Relaxed structures from a DFT study of Mg at the coincidence interface of Mo(110) with Ti-terminated TiN(111)

They can include metastable forms and reference structures, such as a clean host or a free molecule. Learned potentials proposed many of the starting structures, and made any amorphous part.

A periodic cell (MgMo83N39Ti52), relaxed in r2SCAN with the first 40 atoms held:
175
Lattice="7.2762 2.5725 0 -1.819 12.8626 0 1.4082 1.3979 23.1221" pbc="T T T"
N 3.259 3.461 18.85
N 6.189 3.461 18.849
N 0.016 13.747 18.849
N 1.681 6.017 18.855
N 4.643 6.024 18.851
N 7.595 6.029 18.851
N 3.031 8.578 18.867
N 5.992 8.583 18.862
N 7.358 11.148 18.868
N 1.496 11.155 18.86
N 4.421 11.15 18.865
N 2.935 13.741 18.851
N 5.852 13.734 18.855
Ti 1.846 2.611 20.042
Ti 4.768 2.605 20.049
Ti 3.209 5.189 20.025
Ti 6.176 5.189 20.032
Ti 1.546 7.737 20.031
Ti 4.521 7.745 20.024
Ti 7.502 7.755 20.022
Ti 2.92 10.304 20.05
Ti 5.861 10.306 20.041
Ti -0.001 10.304 20.053
Ti 1.472 12.885 20.053
Ti 4.369 12.88 20.054
Ti 5.852 15.462 20.052
Mo 3.229 3.897 22.427
Mo 5.931 3.897 22.409
Mo 2.426 6.517 22.389
Mo 5.132 6.501 22.402
Mo 7.82 6.482 22.423
Mo 1.534 9.121 22.399
Mo 4.26 9.118 22.399
Mo 6.982 9.105 22.392
Mo 0.562 11.66 22.371
Mo 3.323 11.675 22.378
Mo 6.073 11.687 22.39
Mo -0.437 14.193 22.389
Mo 2.311 14.204 22.375
Mo 5.072 14.217 22.37
Mo 0.95 1.241 1.491
Mo 0.053 3.822 1.523
Mo 2.772 3.818 1.514
Mo 5.496 3.818 1.506
Mo 1.889 6.394 1.509
Mo 4.609 6.394 1.519
Mo 0.976 8.972 1.47
Mo 3.709 8.971 1.481
Mo 6.438 8.968 1.49
Mo 0.046 11.541 1.466
Mo 2.781 11.545 1.464
Mo 5.517 11.547 1.468
Mo 1.861 14.104 1.485
Mo 4.589 14.11 1.47
Mo 1.869 2.533 3.722
Mo 4.594 2.533 3.716
Mo 0.958 5.104 3.717
Mo 3.689 5.108 3.728
Mo 6.419 5.102 3.722
Mo 0.052 7.681 3.713
Mo 2.777 7.682 3.715
Mo 5.506 7.68 3.72
Mo -0.859 10.254 3.692
Mo 1.871 10.254 3.699
Mo 4.6 10.253 3.704
Mo 0.955 12.826 3.7
Mo 3.69 12.823 3.7
Mo 5.502 15.397 3.711
Mo 0.96 1.249 5.949
Mo 1.866 6.395 5.947
Mo 4.599 6.391 5.947
Mo 0.95 8.972 5.928
Mo 3.684 8.966 5.926
Mo 6.418 8.964 5.941
Mo 0.05 11.536 5.942
Mo 2.766 11.541 5.931
Mo 5.502 11.539 5.93
Mo 1.871 14.111 5.948
Mo 4.596 14.111 5.941
Mo 0.043 3.829 5.964
Mo 2.774 3.822 5.961
Mo 5.506 3.822 5.958
Mo 2.729 7.648 8.12
Mo 0.024 7.683 8.145
Mo -0.855 10.265 8.134
Mo 4.593 10.269 8.12
Mo 1.871 2.53 8.191
Mo 4.603 2.538 8.186
Mo 0.939 5.097 8.184
Mo 3.673 5.093 8.184
Mo 6.419 5.099 8.182
Mo 5.454 7.686 8.19
Mo 1.888 10.24 8.164
Mo 0.959 12.837 8.156
Mo 3.701 12.838 8.154
Mo 5.515 15.407 8.176
Mo 1.008 1.27 10.406
Mo 2.75 3.813 10.408
Mo 5.525 3.822 10.408
Mo 4.562 6.314 10.371
Mo 1.808 6.379 10.389
Mo 7.285 6.375 10.4
Mg 3.598 8.941 10.406
Mo 6.399 8.911 10.383
Mo 0.792 8.954 10.379
Mo 5.444 11.518 10.384
Mo 0.094 11.575 10.358
Mo 2.755 11.63 10.355
Mo 1.938 14.147 10.397
Mo 4.68 14.151 10.377
Ti 1.81 2.597 12.727
Ti 4.705 2.593 12.73
Ti 0.359 5.169 12.74
Ti 3.277 5.178 12.724
Ti 6.191 5.163 12.73
Ti 4.699 7.717 12.75
Ti 1.418 12.885 12.74
Ti 4.368 12.877 12.747
Ti 5.787 15.448 12.729
Ti 1.698 7.739 12.764
Ti 0.058 10.298 12.753
Ti 3.023 10.34 12.786
Ti 6.028 10.315 12.767
N 3.258 1.737 13.936
N 1.782 4.325 13.922
N 4.7 4.318 13.924
N 7.618 4.313 13.931
N 0.234 6.897 13.922
N 3.184 6.9 13.917
N 6.129 6.898 13.916
N 1.583 9.467 13.925
N 4.553 9.472 13.899
N 0.013 12.022 13.934
N 2.95 12.028 13.937
N 5.902 12.032 13.93
N 4.362 14.594 13.934
Ti 3.224 3.461 15.128
Ti 6.151 3.453 15.128
Ti 1.708 6.044 15.134
Ti 4.645 6.038 15.133
Ti 7.574 6.038 15.134
Ti 0.153 8.61 15.138
Ti 3.099 8.615 15.129
Ti 6.031 8.617 15.126
Ti 1.518 11.171 15.138
Ti 4.471 11.166 15.136
Ti -0.019 13.744 15.129
Ti 2.914 13.738 15.13
Ti 5.852 13.738 15.131
N 1.794 2.598 16.388
N 4.722 2.597 16.39
N 3.201 5.169 16.384
N 6.138 5.168 16.386
N 1.636 7.741 16.39
N 4.585 7.741 16.384
N 7.533 7.742 16.384
N 0.069 10.311 16.401
N 3.013 10.31 16.397
N 5.962 10.312 16.395
N 1.479 12.885 16.397
N 4.41 12.883 16.398
N 5.829 15.458 16.393
Ti 3.123 6.875 17.642
Ti 6.076 6.88 17.644
Ti 1.564 9.437 17.649
Ti 4.503 9.436 17.648
Ti 7.449 9.439 17.643
Ti 1.751 4.309 17.651
Ti 4.695 4.314 17.653
Ti 7.632 4.315 17.655
Ti 0.049 12.021 17.655
Ti 2.977 12.016 17.653
Ti 5.904 12.013 17.652
Ti 1.47 14.602 17.656
Ti 4.399 14.599 17.656

A periodic cell (MgMo83N39Ti52), relaxed in r2SCAN with the first 40 atoms held:
175
Lattice="7.2762 2.5725 0 -1.819 12.8626 0 1.4082 1.3979 23.1221" pbc="T T T"
N 3.259 3.461 18.85
N 6.189 3.461 18.849
N 0.016 13.747 18.849
N 1.681 6.017 18.855
N 4.643 6.024 18.851
N 7.595 6.029 18.851
N 3.031 8.578 18.867
N 5.992 8.583 18.862
N 7.358 11.148 18.868
N 1.496 11.155 18.86
N 4.421 11.15 18.865
N 2.935 13.741 18.851
N 5.852 13.734 18.855
Ti 1.846 2.611 20.042
Ti 4.768 2.605 20.049
Ti 3.209 5.189 20.025
Ti 6.176 5.189 20.032
Ti 1.546 7.737 20.031
Ti 4.521 7.745 20.024
Ti 7.502 7.755 20.022
Ti 2.92 10.304 20.05
Ti 5.861 10.306 20.041
Ti -0.001 10.304 20.053
Ti 1.472 12.885 20.053
Ti 4.369 12.88 20.054
Ti 5.852 15.462 20.052
Mo 3.229 3.897 22.427
Mo 5.931 3.897 22.409
Mo 2.426 6.517 22.389
Mo 5.132 6.501 22.402
Mo 7.82 6.482 22.423
Mo 1.534 9.121 22.399
Mo 4.26 9.118 22.399
Mo 6.982 9.105 22.392
Mo 0.562 11.66 22.371
Mo 3.323 11.675 22.378
Mo 6.073 11.687 22.39
Mo -0.437 14.193 22.389
Mo 2.311 14.204 22.375
Mo 5.072 14.217 22.37
Mo 0.956 1.244 1.496
Mo 0.059 3.825 1.52
Mo 2.779 3.821 1.518
Mo 5.502 3.821 1.501
Mo 1.899 6.396 1.505
Mo 4.617 6.398 1.523
Mo 0.982 8.976 1.474
Mo 3.716 8.974 1.479
Mo 6.449 8.971 1.493
Mo 0.056 11.544 1.464
Mo 2.787 11.548 1.466
Mo 5.522 11.551 1.464
Mo 1.869 14.108 1.483
Mo 4.598 14.112 1.474
Mo 1.883 2.539 3.719
Mo 4.609 2.536 3.721
Mo 0.972 5.113 3.724
Mo 3.704 5.111 3.725
Mo 6.434 5.109 3.727
Mo 0.065 7.684 3.701
Mo 2.788 7.69 3.716
Mo 5.518 7.686 3.715
Mo -0.845 10.258 3.704
Mo 1.886 10.259 3.701
Mo 4.615 10.257 3.703
Mo 0.968 12.83 3.707
Mo 3.702 12.83 3.702
Mo 5.516 15.405 3.705
Mo 1.888 6.402 5.946
Mo 0.976 8.979 5.934
Mo 3.713 8.973 5.934
Mo 5.528 11.544 5.924
Mo 0.065 11.552 5.936
Mo 2.796 11.55 5.926
Mo 1.884 14.124 5.943
Mo 4.619 14.119 5.945
Mo 0.983 1.248 5.965
Mo 0.063 3.828 5.951
Mo 2.792 3.828 5.959
Mo 5.524 3.828 5.96
Mo 4.613 6.402 5.952
Mo 6.432 8.979 5.95
Mo 0.056 7.678 8.135
Mo 1.885 10.242 8.114
Mo 3.751 12.875 8.113
Mo 1.885 2.547 8.18
Mo 4.629 2.554 8.184
Mo 0.963 5.109 8.181
Mo 3.698 5.11 8.187
Mo 6.433 5.114 8.19
Mo 2.778 7.683 8.156
Mo 5.513 7.682 8.163
Mo -0.823 10.26 8.155
Mo 4.591 10.277 8.171
Mo 1.024 12.828 8.195
Mo 5.542 15.421 8.182
Mo 1.019 1.269 10.408
Mo 2.776 3.818 10.404
Mo 5.548 3.835 10.41
Mo 1.816 6.36 10.382
Mo 4.556 6.36 10.387
Mo 7.298 6.374 10.397
Mo 3.693 8.894 10.399
Mo 6.391 8.944 10.386
Mo 0.973 8.998 10.389
Mo 0.095 11.601 10.365
Mg 2.851 11.6 10.382
Mo 5.619 11.566 10.363
Mo 4.69 14.133 10.387
Mo 1.928 14.2 10.377
Ti 1.802 2.603 12.729
Ti 4.704 2.593 12.722
Ti 0.341 5.176 12.737
Ti 3.271 5.175 12.73
Ti 6.182 5.173 12.728
Ti 1.398 12.897 12.722
Ti 5.785 15.463 12.737
Ti 1.696 7.733 12.757
Ti 4.67 7.738 12.75
Ti 0.039 10.292 12.761
Ti 3.017 10.257 12.78
Ti 5.987 10.306 12.755
Ti 4.383 12.885 12.766
N 3.254 1.739 13.927
N 1.774 4.326 13.919
N 4.696 4.319 13.923
N 7.612 4.317 13.932
N 0.217 6.898 13.919
N 3.175 6.9 13.915
N 6.119 6.902 13.919
N 1.57 9.455 13.933
N 4.53 9.462 13.927
N 0.008 12.022 13.934
N 2.937 12.024 13.889
N 5.894 12.026 13.941
N 4.361 14.597 13.935
Ti 3.223 3.461 15.129
Ti 6.146 3.454 15.13
Ti 1.7 6.04 15.135
Ti 4.636 6.039 15.132
Ti 7.57 6.038 15.131
Ti 0.135 8.604 15.139
Ti 3.083 8.603 15.144
Ti 6.029 8.615 15.137
Ti 1.521 11.176 15.126
Ti 4.454 11.176 15.132
Ti -0.02 13.745 15.127
Ti 2.91 13.731 15.117
Ti 5.85 13.741 15.136
N 1.792 2.598 16.386
N 4.719 2.596 16.388
N 3.197 5.167 16.384
N 6.135 5.169 16.383
N 1.626 7.739 16.394
N 4.58 7.739 16.389
N 7.527 7.741 16.384
N 0.068 10.312 16.398
N 3.006 10.312 16.397
N 5.952 10.312 16.395
N 1.476 12.884 16.395
N 4.405 12.884 16.396
N 5.826 15.458 16.393
Ti 1.748 4.31 17.649
Ti 3.122 6.873 17.643
Ti 6.075 6.878 17.646
Ti 4.501 9.437 17.647
Ti 7.448 9.439 17.645
Ti 4.692 4.315 17.654
Ti 7.631 4.314 17.655
Ti 1.561 9.438 17.651
Ti 0.047 12.02 17.653
Ti 2.974 12.017 17.651
Ti 5.902 12.01 17.651
Ti 1.47 14.602 17.653
Ti 4.396 14.597 17.654

A periodic cell (MgMo83N39Ti52), relaxed in r2SCAN with the first 40 atoms held:
175
Lattice="7.2762 2.5725 0 -1.819 12.8626 0 1.4082 1.3979 23.1221" pbc="T T T"
N 3.259 3.461 18.85
N 6.189 3.461 18.849
N 0.016 13.747 18.849
N 1.681 6.017 18.855
N 4.643 6.024 18.851
N 7.595 6.029 18.851
N 3.031 8.578 18.867
N 5.992 8.583 18.862
N 7.358 11.148 18.868
N 1.496 11.155 18.86
N 4.421 11.15 18.865
N 2.935 13.741 18.851
N 5.852 13.734 18.855
Ti 1.846 2.611 20.042
Ti 4.768 2.605 20.049
Ti 3.209 5.189 20.025
Ti 6.176 5.189 20.032
Ti 1.546 7.737 20.031
Ti 4.521 7.745 20.024
Ti 7.502 7.755 20.022
Ti 2.92 10.304 20.05
Ti 5.861 10.306 20.041
Ti -0.001 10.304 20.053
Ti 1.472 12.885 20.053
Ti 4.369 12.88 20.054
Ti 5.852 15.462 20.052
Mo 3.229 3.897 22.427
Mo 5.931 3.897 22.409
Mo 2.426 6.517 22.389
Mo 5.132 6.501 22.402
Mo 7.82 6.482 22.423
Mo 1.534 9.121 22.399
Mo 4.26 9.118 22.399
Mo 6.982 9.105 22.392
Mo 0.562 11.66 22.371
Mo 3.323 11.675 22.378
Mo 6.073 11.687 22.39
Mo -0.437 14.193 22.389
Mo 2.311 14.204 22.375
Mo 5.072 14.217 22.37
Mo 0.964 1.244 1.495
Mo 0.067 3.824 1.52
Mo 2.785 3.824 1.518
Mo 5.51 3.82 1.501
Mo 1.903 6.397 1.506
Mo 4.626 6.398 1.519
Mo 0.989 8.977 1.472
Mo 3.72 8.975 1.477
Mo 6.454 8.972 1.493
Mo 0.06 11.545 1.466
Mo 2.795 11.549 1.466
Mo 5.53 11.549 1.464
Mo 1.873 14.11 1.481
Mo 4.603 14.113 1.474
Mo 1.895 2.537 3.722
Mo 4.62 2.538 3.718
Mo 0.984 5.115 3.724
Mo 3.716 5.109 3.721
Mo 6.445 5.11 3.726
Mo 0.077 7.687 3.708
Mo 2.805 7.686 3.713
Mo 5.53 7.684 3.712
Mo -0.834 10.259 3.698
Mo 1.898 10.258 3.7
Mo 4.627 10.259 3.707
Mo 0.982 12.828 3.707
Mo 3.711 12.832 3.695
Mo 5.526 15.403 3.708
Mo 1.911 6.399 5.942
Mo 0.994 8.976 5.921
Mo 3.728 8.972 5.932
Mo 6.454 8.977 5.939
Mo 2.812 11.549 5.932
Mo 0.078 11.551 5.935
Mo 5.534 11.553 5.928
Mo 0.996 1.256 5.955
Mo 0.083 3.83 5.956
Mo 2.811 3.83 5.958
Mo 5.541 3.829 5.955
Mo 4.63 6.407 5.958
Mo 1.908 14.118 5.95
Mo 4.639 14.114 5.951
Mo 0.066 7.666 8.113
Mo 1.936 10.289 8.109
Mo 4.64 10.261 8.136
Mo 1.914 2.542 8.192
Mo 4.649 2.548 8.188
Mo 0.984 5.105 8.176
Mo 3.73 5.106 8.177
Mo 6.457 5.106 8.192
Mo 2.779 7.699 8.174
Mo 5.531 7.68 8.161
Mo -0.775 10.255 8.169
Mo 3.746 12.847 8.159
Mo 1.017 12.852 8.168
Mo 5.551 15.415 8.17
Mo 0.142 11.645 10.347
Mo 1.048 1.274 10.41
Mo 2.802 3.81 10.405
Mo 5.563 3.829 10.411
Mo 1.892 6.313 10.373
Mo 4.594 6.37 10.385
Mo 7.315 6.374 10.396
Mg 0.99 8.987 10.391
Mo 3.784 8.952 10.381
Mo 6.429 8.972 10.396
Mo 2.851 11.562 10.363
Mo 5.48 11.569 10.367
Mo 1.996 14.152 10.401
Mo 4.725 14.151 10.387
Ti 1.811 2.6 12.73
Ti 4.707 2.595 12.729
Ti 0.336 5.175 12.736
Ti 3.275 5.167 12.732
Ti 6.186 5.178 12.729
Ti 4.661 7.742 12.749
Ti 1.422 12.885 12.73
Ti 5.778 15.465 12.734
Ti 1.695 7.701 12.773
Ti -0.003 10.338 12.759
Ti 3.02 10.309 12.762
Ti 5.969 10.297 12.776
Ti 4.352 12.882 12.752
N 3.256 1.738 13.932
N 1.772 4.327 13.92
N 4.696 4.324 13.926
N 7.613 4.318 13.931
N 0.209 6.896 13.921
N 3.168 6.9 13.913
N 6.116 6.903 13.919
N 1.556 9.467 13.886
N 4.526 9.463 13.934
N 0.002 12.028 13.934
N 2.939 12.026 13.933
N 5.881 12.031 13.934
N 4.354 14.6 13.939
Ti 3.22 3.46 15.13
Ti 6.145 3.461 15.13
Ti 1.697 6.04 15.138
Ti 4.63 6.045 15.134
Ti 7.567 6.039 15.131
Ti 0.132 8.61 15.131
Ti 3.069 8.616 15.127
Ti 6.031 8.615 15.139
Ti 1.508 11.159 15.121
Ti 4.459 11.176 15.139
Ti -0.023 13.743 15.129
Ti 2.905 13.741 15.131
Ti 5.84 13.743 15.134
N 1.79 2.598 16.387
N 4.718 2.598 16.39
N 3.196 5.169 16.385
N 6.133 5.172 16.384
N 1.624 7.741 16.389
N 4.574 7.742 16.387
N 7.525 7.741 16.387
N 0.063 10.311 16.397
N 3.003 10.312 16.397
N 5.952 10.314 16.396
N 1.474 12.883 16.395
N 4.403 12.884 16.4
N 5.824 15.46 16.393
Ti 1.747 4.312 17.648
Ti 3.12 6.875 17.643
Ti 6.074 6.877 17.647
Ti 1.56 9.437 17.648
Ti 4.499 9.435 17.645
Ti 7.446 9.441 17.646
Ti 4.692 4.314 17.652
Ti 7.632 4.315 17.656
Ti 0.048 12.021 17.652
Ti 2.971 12.016 17.652
Ti 5.902 12.012 17.652
Ti 1.468 14.605 17.657
Ti 4.397 14.599 17.656

A periodic cell (MgMo83N39Ti52), relaxed in r2SCAN with the first 40 atoms held:
175
Lattice="7.2762 2.5725 0 -1.819 12.8626 0 1.4082 1.3979 23.1221" pbc="T T T"
N 3.259 3.461 18.85
N 6.189 3.461 18.849
N 0.016 13.747 18.849
N 1.681 6.017 18.855
N 4.643 6.024 18.851
N 7.595 6.029 18.851
N 3.031 8.578 18.867
N 5.992 8.583 18.862
N 7.358 11.148 18.868
N 1.496 11.155 18.86
N 4.421 11.15 18.865
N 2.935 13.741 18.851
N 5.852 13.734 18.855
Ti 1.846 2.611 20.042
Ti 4.768 2.605 20.049
Ti 3.209 5.189 20.025
Ti 6.176 5.189 20.032
Ti 1.546 7.737 20.031
Ti 4.521 7.745 20.024
Ti 7.502 7.755 20.022
Ti 2.92 10.304 20.05
Ti 5.861 10.306 20.041
Ti -0.001 10.304 20.053
Ti 1.472 12.885 20.053
Ti 4.369 12.88 20.054
Ti 5.852 15.462 20.052
Mo 3.229 3.897 22.427
Mo 5.931 3.897 22.409
Mo 2.426 6.517 22.389
Mo 5.132 6.501 22.402
Mo 7.82 6.482 22.423
Mo 1.534 9.121 22.399
Mo 4.26 9.118 22.399
Mo 6.982 9.105 22.392
Mo 0.562 11.66 22.371
Mo 3.323 11.675 22.378
Mo 6.073 11.687 22.39
Mo -0.437 14.193 22.389
Mo 2.311 14.204 22.375
Mo 5.072 14.217 22.37
Mo 0.95 1.244 1.496
Mo 0.052 3.822 1.522
Mo 2.773 3.821 1.517
Mo 5.498 3.816 1.501
Mo 1.888 6.395 1.505
Mo 4.61 6.395 1.522
Mo 0.977 8.973 1.474
Mo 3.711 8.969 1.478
Mo 6.442 8.969 1.494
Mo 0.047 11.542 1.464
Mo 2.781 11.545 1.465
Mo 5.517 11.547 1.466
Mo 1.862 14.105 1.481
Mo 4.592 14.108 1.475
Mo 1.871 2.53 3.718
Mo 4.596 2.535 3.717
Mo 0.962 5.107 3.725
Mo 3.691 5.103 3.719
Mo 6.42 5.108 3.729
Mo 0.053 7.681 3.71
Mo 2.78 7.681 3.72
Mo 5.506 7.682 3.721
Mo -0.853 10.251 3.699
Mo 1.874 10.255 3.694
Mo 4.602 10.255 3.703
Mo 0.959 12.826 3.704
Mo 3.69 12.826 3.695
Mo 5.503 15.397 3.709
Mo 1.872 6.392 5.947
Mo 0.959 8.965 5.934
Mo 3.682 8.973 5.932
Mo 6.415 8.966 5.935
Mo 0.047 11.539 5.935
Mo 2.78 11.537 5.939
Mo 5.498 11.541 5.929
Mo 1.874 14.113 5.943
Mo 4.601 14.112 5.941
Mo 0.964 1.25 5.953
Mo 0.053 3.818 5.95
Mo 2.774 3.83 5.968
Mo 5.508 3.823 5.96
Mo 4.596 6.396 5.954
Mo 5.458 7.646 8.128
Mo 0.038 7.697 8.131
Mo -0.846 10.262 8.141
Mo 1.867 10.265 8.126
Mo 3.695 12.836 8.148
Mo 1.88 2.529 8.181
Mo 4.607 2.535 8.185
Mo 0.913 5.114 8.201
Mo 3.677 5.094 8.192
Mo 6.412 5.094 8.187
Mo 2.751 7.684 8.162
Mo 4.607 10.238 8.172
Mo 0.972 12.836 8.165
Mo 5.518 15.405 8.176
Mo 1.014 1.265 10.404
Mo 2.773 3.817 10.408
Mo 5.518 3.829 10.41
Mo 1.842 6.331 10.382
Mo 7.314 6.328 10.381
Mo 4.548 6.389 10.393
Mo 0.869 8.928 10.395
Mo 3.52 8.942 10.38
Mg 6.325 8.926 10.41
Mo 0.113 11.577 10.356
Mo 2.779 11.566 10.356
Mo 5.434 11.611 10.389
Mo 1.943 14.144 10.395
Mo 4.675 14.156 10.378
Ti 1.816 2.59 12.73
Ti 4.708 2.593 12.727
Ti 0.366 5.157 12.736
Ti 3.285 5.17 12.735
Ti 6.189 5.178 12.721
Ti 1.427 12.872 12.735
Ti 4.359 12.878 12.749
Ti 5.787 15.452 12.731
Ti 1.716 7.749 12.76
Ti 4.658 7.745 12.761
Ti 0.055 10.302 12.758
Ti 3.042 10.301 12.752
Ti 6.008 10.345 12.787
N 3.261 1.735 13.932
N 1.782 4.323 13.921
N 4.703 4.321 13.925
N 7.619 4.314 13.928
N 0.24 6.903 13.908
N 3.185 6.9 13.918
N 6.125 6.899 13.92
N 1.585 9.466 13.924
N 4.549 9.472 13.923
N 0.014 12.02 13.933
N 2.951 12.024 13.931
N 5.899 12.03 13.937
N 4.362 14.596 13.936
Ti 3.228 3.46 15.132
Ti 6.151 3.458 15.126
Ti 1.7 6.045 15.126
Ti 4.644 6.042 15.132
Ti 7.576 6.037 15.129
Ti 0.147 8.601 15.142
Ti 3.1 8.615 15.134
Ti 6.046 8.618 15.128
Ti 1.521 11.167 15.134
Ti 4.467 11.174 15.14
Ti -0.016 13.74 15.126
Ti 2.913 13.741 15.128
Ti 5.852 13.74 15.132
N 1.794 2.597 16.387
N 4.723 2.597 16.39
N 3.201 5.17 16.383
N 6.139 5.17 16.384
N 1.636 7.741 16.392
N 4.586 7.742 16.386
N 7.533 7.742 16.382
N 0.07 10.311 16.399
N 3.011 10.312 16.4
N 5.96 10.311 16.395
N 1.48 12.884 16.396
N 4.41 12.884 16.399
N 5.829 15.458 16.392
Ti 1.749 4.312 17.647
Ti 3.123 6.873 17.643
Ti 6.075 6.879 17.644
Ti 4.504 9.437 17.647
Ti 7.449 9.44 17.646
Ti 4.696 4.313 17.654
Ti 7.634 4.314 17.656
Ti 1.563 9.439 17.651
Ti 0.049 12.021 17.654
Ti 2.975 12.017 17.654
Ti 5.906 12.012 17.652
Ti 1.47 14.603 17.655
Ti 4.398 14.598 17.655

A periodic cell (MgMo83N39Ti52), relaxed in r2SCAN with the first 40 atoms held:
175
Lattice="7.2762 2.5725 0 -1.819 12.8626 0 1.4082 1.3979 23.1221" pbc="T T T"
N 3.259 3.461 18.85
N 6.189 3.461 18.849
N 0.016 13.747 18.849
N 1.681 6.017 18.855
N 4.643 6.024 18.851
N 7.595 6.029 18.851
N 3.031 8.578 18.867
N 5.992 8.583 18.862
N 7.358 11.148 18.868
N 1.496 11.155 18.86
N 4.421 11.15 18.865
N 2.935 13.741 18.851
N 5.852 13.734 18.855
Ti 1.846 2.611 20.042
Ti 4.768 2.605 20.049
Ti 3.209 5.189 20.025
Ti 6.176 5.189 20.032
Ti 1.546 7.737 20.031
Ti 4.521 7.745 20.024
Ti 7.502 7.755 20.022
Ti 2.92 10.304 20.05
Ti 5.861 10.306 20.041
Ti -0.001 10.304 20.053
Ti 1.472 12.885 20.053
Ti 4.369 12.88 20.054
Ti 5.852 15.462 20.052
Mo 3.229 3.897 22.427
Mo 5.931 3.897 22.409
Mo 2.426 6.517 22.389
Mo 5.132 6.501 22.402
Mo 7.82 6.482 22.423
Mo 1.534 9.121 22.399
Mo 4.26 9.118 22.399
Mo 6.982 9.105 22.392
Mo 0.562 11.66 22.371
Mo 3.323 11.675 22.378
Mo 6.073 11.687 22.39
Mo -0.437 14.193 22.389
Mo 2.311 14.204 22.375
Mo 5.072 14.217 22.37
Mo 0.962 1.247 1.491
Mo 0.066 3.826 1.526
Mo 2.785 3.823 1.513
Mo 5.511 3.82 1.506
Mo 1.905 6.398 1.507
Mo 4.626 6.397 1.517
Mo 0.987 8.978 1.469
Mo 3.723 8.975 1.481
Mo 6.454 8.972 1.491
Mo 0.061 11.545 1.468
Mo 2.796 11.549 1.463
Mo 5.529 11.551 1.468
Mo 1.873 14.108 1.485
Mo 4.605 14.113 1.473
Mo 1.897 2.537 3.724
Mo 4.619 2.54 3.714
Mo 0.985 5.112 3.719
Mo 3.716 5.111 3.726
Mo 6.445 5.11 3.725
Mo 0.078 7.686 3.708
Mo 2.803 7.685 3.707
Mo 5.529 7.69 3.721
Mo -0.831 10.259 3.699
Mo 1.898 10.259 3.704
Mo 4.627 10.26 3.704
Mo 0.981 12.833 3.7
Mo 3.712 12.832 3.702
Mo 5.529 15.4 3.715
Mo 0.999 8.973 5.927
Mo 3.725 8.979 5.936
Mo 6.461 8.974 5.938
Mo 0.088 11.549 5.939
Mo 2.809 11.554 5.932
Mo 5.542 11.552 5.923
Mo 4.631 14.125 5.939
Mo 0.998 1.257 5.957
Mo 0.083 3.831 5.956
Mo 2.811 3.829 5.954
Mo 5.541 3.829 5.959
Mo 1.903 6.407 5.953
Mo 4.634 6.403 5.951
Mo 1.913 14.113 5.959
Mo 2.806 7.681 8.143
Mo 4.631 10.244 8.112
Mo -0.776 10.301 8.109
Mo 1.926 10.261 8.145
Mo 1.916 2.545 8.191
Mo 4.641 2.55 8.178
Mo 0.995 5.109 8.171
Mo 3.721 5.108 8.187
Mo 6.456 5.112 8.191
Mo 0.061 7.704 8.17
Mo 5.53 7.683 8.166
Mo 1.02 12.849 8.175
Mo 3.779 12.83 8.185
Mo 5.565 15.423 8.178
Mo 1.059 1.277 10.41
Mo 2.801 3.815 10.406
Mo 5.561 3.833 10.409
Mo 1.869 6.369 10.38
Mo 4.575 6.365 10.385
Mo 7.325 6.37 10.395
Mo 6.451 8.889 10.39
Mo 1.089 8.982 10.372
Mo 3.718 8.988 10.397
Mo 0.168 11.571 10.372
Mo 2.831 11.595 10.361
Mg 5.591 11.589 10.384
Mo 1.984 14.143 10.402
Mo 4.701 14.212 10.364
Ti 1.807 2.6 12.729
Ti 4.698 2.604 12.731
Ti 0.336 5.168 12.74
Ti 3.267 5.179 12.731
Ti 6.183 5.176 12.729
Ti 4.652 7.741 12.75
Ti 1.416 12.889 12.744
Ti 4.314 12.903 12.733
Ti 5.785 15.457 12.724
Ti 1.675 7.74 12.751
Ti 0.043 10.31 12.763
Ti 2.988 10.291 12.772
Ti 5.976 10.264 12.779
N 3.25 1.742 13.937
N 1.77 4.329 13.922
N 4.692 4.324 13.924
N 7.612 4.316 13.928
N 0.202 6.896 13.918
N 3.164 6.902 13.917
N 6.111 6.902 13.916
N 1.559 9.457 13.939
N 4.516 9.462 13.928
N 0.004 12.024 13.935
N 2.933 12.025 13.936
N 5.87 12.031 13.886
N 4.35 14.601 13.93
Ti 3.217 3.465 15.131
Ti 6.144 3.459 15.129
Ti 1.688 6.046 15.133
Ti 4.633 6.041 15.133
Ti 7.565 6.037 15.13
Ti 0.117 8.609 15.13
Ti 3.078 8.609 15.14
Ti 6.023 8.609 15.141
Ti 1.506 11.171 15.137
Ti 4.456 11.179 15.129
Ti -0.027 13.743 15.131
Ti 2.904 13.743 15.13
Ti 5.838 13.73 15.117
N 1.789 2.598 16.386
N 4.716 2.599 16.389
N 3.191 5.171 16.383
N 6.132 5.17 16.384
N 1.62 7.741 16.391
N 4.572 7.74 16.39
N 7.525 7.741 16.386
N 0.058 10.311 16.397
N 3.004 10.313 16.398
N 5.946 10.313 16.394
N 1.473 12.885 16.396
N 4.402 12.883 16.396
N 5.822 15.457 16.391
Ti 1.747 4.311 17.649
Ti 3.12 6.872 17.644
Ti 6.072 6.879 17.643
Ti 1.558 9.435 17.648
Ti 4.499 9.438 17.649
Ti 7.444 9.441 17.644
Ti 4.692 4.314 17.653
Ti 7.63 4.317 17.656
Ti 0.044 12.02 17.653
Ti 2.971 12.016 17.652
Ti 5.901 12.013 17.65
Ti 1.468 14.603 17.657
Ti 4.397 14.598 17.652
